Relaxed structures: P42/mnm MgSb2O6(001) on P-3m1 SnSe2(0001)

3 cells of MgSb2O6(001) on 5 of SnSe2(0001), with [110] along [1-100]; the film is strained by +1.0% and −2.8% in the plane and +0.8% along its normal. The learned potential PET-MAD placed the film on the substrate, for up to three pairs of terminations. DFT then relaxed up to 6 Å on each side of the interface, with the rest of the substrate held and the rest of the film rigid, and the same atoms of each slab alone.

The interface (12 Mg, 72 O, 24 Sb, 40 Se and 20 Sn atoms), relaxed in r2SCAN+rVV10:
168
Lattice="0 6.6416 0 -9.5863 -3.3208 0 0 0 56" pbc="T T F"
Se -7.662 -2.209 7.038
Se -9.579 1.112 7.038
Se -5.744 1.112 7.038
Se -1.91 1.112 7.038
Se -3.827 4.433 7.038
Sn -9.578 -3.318 8.606
Sn -7.661 0.003 8.606
Sn -3.827 0.003 8.606
Sn -5.744 3.324 8.606
Sn -1.909 3.324 8.606
Se -9.581 -1.104 10.179
Se -5.747 -1.104 10.179
Se -7.664 2.217 10.179
Se -3.83 2.217 10.179
Se -1.912 5.537 10.179
Se -7.669 -2.214 13.212
Se -5.752 1.107 13.212
Se -1.917 1.107 13.212
Se -3.834 4.428 13.212
Se 0 4.428 13.212
Sn -7.669 0 14.788
Sn -3.834 0 14.788
Sn 0 0 14.788
Sn -5.752 3.321 14.788
Sn -1.917 3.321 14.788
Se -5.752 -1.107 16.363
Se -7.669 2.214 16.363
Se -3.834 2.214 16.363
Se 0 2.214 16.363
Se -1.917 5.535 16.363
Se -7.669 -2.214 19.433
Se -5.752 1.107 19.433
Se -1.917 1.107 19.433
Se -3.834 4.428 19.433
Se 0 4.428 19.433
Sn -7.669 0 21.008
Sn -3.834 0 21.008
Sn 0 0 21.008
Sn -5.752 3.321 21.008
Sn -1.917 3.321 21.008
Se -5.752 -1.107 22.584
Se -7.669 2.214 22.584
Se -3.834 2.214 22.584
Se 0 2.214 22.584
Se -1.917 5.535 22.584
Se -7.631 -2.21 25.608
Se -5.755 1.109 25.633
Se -1.918 1.089 25.614
Se -3.879 4.434 25.61
Se -0.008 4.41 25.614
Sn -7.67 -0.017 27.212
Sn -3.842 -0.015 27.214
Sn -9.566 3.327 27.155
Sn -5.755 3.298 27.209
Sn -1.945 3.326 27.157
Se -7.701 2.202 28.748
Se -9.562 -1.157 28.76
Se -5.757 -1.077 28.801
Se -3.808 2.204 28.751
Se -1.95 5.486 28.758
O -7.577 0.475 31.291
O -3.962 0.473 31.291
O -1.184 0.55 31.284
O -7.159 3.92 31.288
O -4.381 3.921 31.289
O -0.77 3.864 31.284
Sb -8.965 -2.715 31.705
Sb -5.77 0.419 31.701
Sb -2.574 3.922 31.705
Mg -8.963 0.569 32.901
Mg -2.576 0.567 32.901
Mg -5.77 3.811 32.904
O -5.767 1.778 33.134
O -8.969 -1.459 33.195
O -5.773 -0.803 33.213
O -8.962 2.6 33.155
O -2.584 2.598 33.157
O -2.563 5.181 33.194
Sb -8.965 -2.777 34.724
Sb -5.77 0.54 34.721
O -3.825 0.549 34.68
O -7.714 0.564 34.681
O -1.323 0.561 34.681
O -7.021 3.831 34.681
O -4.518 3.845 34.681
Sb -2.574 3.865 34.724
O -0.63 3.869 34.681
O -8.949 -1.45 36.185
O -5.78 -0.788 36.183
Sb -8.965 0.544 36.197
Sb -2.575 0.544 36.197
O -5.76 1.865 36.187
O -8.981 2.538 36.187
O -2.577 2.538 36.187
Sb -5.77 3.859 36.197
O -2.572 5.192 36.186
Mg -8.965 -2.779 37.765
Mg -5.77 0.542 37.765
O -3.805 0.523 37.764
O -7.734 0.561 37.765
O -1.344 0.561 37.765
O -7.001 3.844 37.764
O -0.61 3.844 37.764
O -4.539 3.882 37.765
Mg -2.575 3.863 37.765
Sb -8.965 0.542 39.321
Sb -2.574 0.542 39.321
Sb -5.77 3.862 39.321
O -8.949 -1.459 39.371
O -5.782 -0.779 39.37
O -5.754 1.862 39.371
O -8.977 2.542 39.37
O -2.586 2.542 39.37
O -2.558 5.183 39.371
O -3.825 0.525 40.837
O -7.715 0.556 40.837
O -1.325 0.556 40.837
O -7.02 3.846 40.837
O -0.629 3.846 40.837
O -4.52 3.877 40.837
Sb -8.965 -2.78 40.872
Sb -5.77 0.541 40.872
Sb -2.574 3.861 40.872
O -8.952 -1.518 42.429
O -5.783 -0.721 42.429
Mg -8.966 0.541 42.429
Mg -2.575 0.541 42.429
O -5.756 1.802 42.429
O -8.979 2.6 42.429
O -2.588 2.6 42.429
Mg -5.77 3.862 42.429
O -2.561 5.123 42.429
Sb -8.965 -2.78 44.002
O -7.712 0.55 44
Sb -5.77 0.541 44.002
O -3.829 0.532 44.001
O -1.321 0.55 44
O -7.024 3.853 44.001
O -4.517 3.871 44
Sb -2.574 3.862 44.002
O -0.633 3.853 44.001
O -8.961 -1.457 45.507
O -5.775 -0.783 45.506
Sb -8.965 0.54 45.494
Sb -2.575 0.54 45.494
O -5.766 1.863 45.507
O -8.97 2.538 45.506
O -2.579 2.538 45.506
Sb -5.77 3.861 45.494
O -2.571 5.184 45.507
O -7.701 0.542 47.035
O -3.841 0.54 47.036
O -1.31 0.542 47.035
O -7.036 3.861 47.036
O -4.505 3.863 47.035
O -0.645 3.861 47.036
Mg -8.966 -2.786 47.308
Mg -5.771 0.535 47.308
Mg -2.575 3.856 47.308
Sb -8.966 0.543 48.532
Sb -2.575 0.543 48.532
Sb -5.771 3.864 48.532
O -5.771 -0.962 48.949
O -8.966 2.359 48.949
O -2.575 2.359 48.949
O -8.966 -1.269 48.959
O -5.77 2.052 48.959
O -2.575 5.373 48.959

The strained slab of P42/mnm MgSb2O6(001) alone (12 Mg, 72 O and 24 Sb atoms), relaxed in r2SCAN+rVV10:
108
Lattice="0 6.6416 0 -9.5863 -3.3208 0 0 0 30.72" pbc="T T F"
O -7.558 0.547 6.507
O -3.982 0.544 6.507
O -1.167 0.547 6.507
O -7.177 3.865 6.507
O -4.362 3.868 6.507
O -0.786 3.865 6.507
Sb -8.965 -2.775 6.972
Sb -5.77 0.546 6.972
Sb -2.574 3.866 6.972
Mg -8.965 0.546 8.136
Mg -2.574 0.546 8.136
Mg -5.77 3.867 8.136
O -8.962 -1.48 8.437
O -5.773 -0.749 8.437
O -5.767 1.841 8.437
O -8.968 2.571 8.437
O -2.578 2.571 8.437
O -2.571 5.162 8.437
O -3.825 0.539 9.937
O -7.713 0.553 9.937
O -1.322 0.553 9.937
O -7.021 3.86 9.937
O -4.518 3.874 9.937
O -0.63 3.86 9.937
Sb -8.965 -2.775 9.986
Sb -5.769 0.546 9.986
Sb -2.574 3.867 9.986
O -8.955 -1.448 11.446
O -5.779 -0.781 11.445
O -5.76 1.873 11.446
O -8.974 2.54 11.445
O -2.583 2.54 11.445
O -2.564 5.194 11.446
Sb -8.964 0.546 11.454
Sb -2.574 0.546 11.454
Sb -5.769 3.867 11.454
Mg -8.965 -2.775 13.023
Mg -5.769 0.546 13.023
O -3.805 0.527 13.023
O -7.734 0.565 13.024
O -1.343 0.565 13.024
O -7 3.848 13.023
O -0.609 3.848 13.023
O -4.538 3.886 13.024
Mg -2.574 3.867 13.023
O -8.949 -1.455 14.629
O -5.781 -0.775 14.629
Sb -8.965 0.546 14.58
Sb -2.574 0.546 14.58
O -5.753 1.866 14.629
O -8.976 2.546 14.629
O -2.586 2.546 14.629
Sb -5.769 3.866 14.58
O -2.558 5.187 14.629
Sb -8.964 -2.776 16.131
Sb -5.769 0.545 16.131
O -3.824 0.529 16.095
O -7.715 0.56 16.096
O -1.324 0.56 16.096
O -7.019 3.85 16.095
O -0.629 3.85 16.095
O -4.519 3.881 16.096
Sb -2.574 3.866 16.131
O -8.951 -1.514 17.687
O -5.783 -0.717 17.688
Mg -8.965 0.545 17.687
Mg -2.574 0.545 17.687
O -5.756 1.807 17.687
O -8.978 2.604 17.688
O -2.587 2.604 17.688
Mg -5.77 3.866 17.687
O -2.56 5.127 17.687
Sb -8.965 -2.776 19.261
Sb -5.769 0.545 19.261
O -3.828 0.536 19.259
O -7.712 0.554 19.259
O -1.321 0.554 19.259
O -7.023 3.857 19.259
O -4.516 3.875 19.259
Sb -2.574 3.866 19.261
O -0.633 3.857 19.259
O -8.961 -1.453 20.765
O -5.774 -0.779 20.765
Sb -8.965 0.544 20.753
Sb -2.574 0.544 20.753
O -5.765 1.867 20.765
O -8.97 2.542 20.765
O -2.579 2.542 20.765
Sb -5.769 3.865 20.753
O -2.57 5.188 20.765
O -7.7 0.546 22.294
O -3.84 0.544 22.294
O -1.309 0.546 22.294
O -7.036 3.865 22.294
O -4.505 3.867 22.294
O -0.645 3.865 22.294
Mg -8.966 -2.782 22.566
Mg -5.77 0.539 22.566
Mg -2.575 3.86 22.566
Sb -8.965 0.547 23.791
Sb -2.575 0.547 23.791
Sb -5.77 3.868 23.791
O -8.965 -1.265 24.217
O -5.77 -0.958 24.208
O -5.77 2.056 24.217
O -8.965 2.363 24.208
O -2.574 2.363 24.208
O -2.574 5.377 24.217
